Relaxed structures: Fm-3m CoSi2(110) on F-43m CdTe(110)

3 cells of CoSi2(110) on 2 of CdTe(110), with [1-1-2] along [001]; the film is strained by +0.4% and +0.4% in the plane and −0.3% along its normal. The learned potential PET-MAD placed the film on the substrate, for up to three pairs of terminations. DFT then relaxed up to 6 Å on each side of the interface, with the rest of the substrate held and the rest of the film rigid, and the same atoms of each slab alone.

The interface (20 Cd, 21 Co, 42 Si and 20 Te atoms), relaxed in r2SCAN+rVV10:
103
Lattice="0 6.5269 0 -9.2304 0 0 0 0 48" pbc="T T F"
Te -4.618 5.041 6.891
Te -0.002 5.041 6.891
Cd -6.927 3.733 7.697
Cd -2.311 3.733 7.697
Cd -4.616 6.459 9.311
Cd -0.001 6.459 9.311
Te -6.926 1.579 9.44
Te -2.31 1.579 9.44
Cd -6.923 3.264 11.702
Cd -2.308 3.264 11.702
Te -4.615 4.895 11.702
Te 0 4.895 11.702
Cd -4.615 0 14.009
Cd 0 0 14.009
Te -6.923 1.632 14.009
Te -2.308 1.632 14.009
Cd -6.923 3.264 16.317
Cd -2.308 3.264 16.317
Te -4.615 4.895 16.317
Te 0 4.895 16.317
Cd -4.615 0 18.625
Cd 0 0 18.625
Te -6.923 1.632 18.625
Te -2.308 1.632 18.625
Cd -6.923 3.264 20.932
Cd -2.308 3.264 20.932
Te -4.615 4.895 20.932
Te 0 4.895 20.932
Cd -4.615 0 23.24
Cd 0 0 23.24
Te -6.923 1.632 23.24
Te -2.308 1.632 23.24
Cd -2.121 3.323 25.443
Te -4.553 4.75 25.372
Cd -6.958 3.278 25.616
Te -9.17 5.004 25.66
Te -6.876 1.32 27.679
Te -2.626 1.865 27.846
Cd -4.38 6.081 27.765
Cd -0.218 5.175 28.484
Co -8.027 0.704 29.901
Co -1.693 3.058 29.9
Si -5.722 0.673 30.03
Si -1.014 0.834 30.022
Si -4.053 3.041 29.993
Si -7.12 5.075 30.045
Co -4.872 5.112 30.049
Si -2.622 5.128 30.033
Si -8.693 2.913 30.052
Co -4.861 1.848 31.717
Si -7.191 1.81 31.81
Si -2.54 1.926 31.791
Si -1.016 4.06 31.849
Si -8.701 6.196 31.845
Co -1.809 6.268 31.825
Co -7.928 3.989 31.884
Si -5.636 4.029 31.882
Si -4.097 6.198 31.879
Co -7.928 0.762 33.707
Si -5.62 0.784 33.685
Si -1.014 0.787 33.71
Si -8.726 2.927 33.732
Si -4.107 2.932 33.681
Co -1.806 2.958 33.702
Si -7.164 5.125 33.723
Co -4.861 5.122 33.736
Si -2.555 5.135 33.705
Si -7.17 1.864 35.584
Co -4.865 1.861 35.584
Si -2.561 1.857 35.585
Co -7.942 4.036 35.584
Si -5.637 4.032 35.585
Si -1.016 4.039 35.584
Si -8.714 6.208 35.585
Si -4.093 6.215 35.584
Co -1.788 6.212 35.584
Si -5.638 0.769 37.431
Si -1.014 0.78 37.429
Si -8.715 2.945 37.431
Si -4.091 2.956 37.429
Si -7.168 5.131 37.429
Si -2.561 5.12 37.431
Co -7.942 0.773 37.46
Co -1.789 2.949 37.46
Co -4.865 5.125 37.46
Si -7.176 1.863 39.321
Co -4.868 1.863 39.306
Si -2.558 1.865 39.318
Co -7.945 4.039 39.306
Si -5.635 4.041 39.318
Si -1.022 4.039 39.321
Si -8.712 6.217 39.318
Si -4.099 6.214 39.321
Co -1.791 6.215 39.306
Si -5.681 0.721 41.085
Si -0.986 0.83 41.089
Si -8.758 2.897 41.085
Si -4.063 3.006 41.089
Si -2.604 5.072 41.085
Si -7.139 5.182 41.089
Co -7.949 0.776 41.152
Co -1.795 2.952 41.152
Co -4.872 5.128 41.152

The strained slab of Fm-3m CoSi2(110) alone (21 Co and 42 Si atoms), relaxed in r2SCAN+rVV10:
63
Lattice="0 6.5269 0 -9.2304 0 0 0 0 25.6" pbc="T T F"
Co -7.934 0.783 7.163
Co -1.78 2.959 7.163
Co -4.857 5.134 7.163
Si -5.646 0.753 7.258
Si -0.992 0.812 7.257
Si -8.722 2.93 7.257
Si -4.068 2.988 7.258
Si -2.569 5.105 7.258
Si -7.146 5.162 7.257
Si -7.173 1.862 9.037
Si -2.541 1.879 9.037
Si -1.019 4.037 9.037
Si -5.618 4.055 9.037
Si -8.695 6.23 9.037
Si -4.096 6.213 9.037
Co -4.857 1.87 9.056
Co -7.934 4.046 9.057
Co -1.78 6.222 9.056
Co -7.933 0.782 10.921
Si -5.626 0.78 10.928
Si -1.01 0.785 10.928
Si -8.703 2.956 10.928
Si -4.087 2.961 10.927
Co -1.78 2.958 10.921
Si -7.164 5.136 10.928
Co -4.857 5.134 10.921
Si -2.549 5.132 10.928
Si -7.161 1.873 12.801
Co -4.856 1.87 12.801
Si -2.552 1.866 12.802
Co -7.933 4.046 12.801
Si -5.628 4.042 12.802
Si -1.007 4.049 12.801
Si -8.705 6.218 12.802
Si -4.084 6.225 12.801
Co -1.779 6.222 12.801
Si -5.629 0.779 14.647
Si -1.005 0.79 14.646
Si -8.706 2.954 14.647
Si -4.082 2.966 14.646
Si -7.159 5.141 14.646
Si -2.553 5.13 14.647
Co -7.933 0.783 14.676
Co -1.78 2.959 14.676
Co -4.857 5.134 14.676
Si -7.167 1.873 16.538
Co -4.859 1.873 16.522
Si -2.549 1.875 16.535
Co -7.936 4.049 16.522
Si -1.013 4.048 16.538
Si -5.626 4.051 16.535
Si -8.703 6.226 16.535
Si -4.09 6.224 16.538
Co -1.782 6.224 16.522
Si -5.672 0.731 18.302
Si -0.977 0.84 18.306
Si -8.749 2.906 18.302
Si -4.054 3.016 18.306
Si -2.595 5.082 18.302
Si -7.13 5.191 18.306
Co -7.94 0.786 18.369
Co -1.786 2.962 18.369
Co -4.863 5.137 18.369
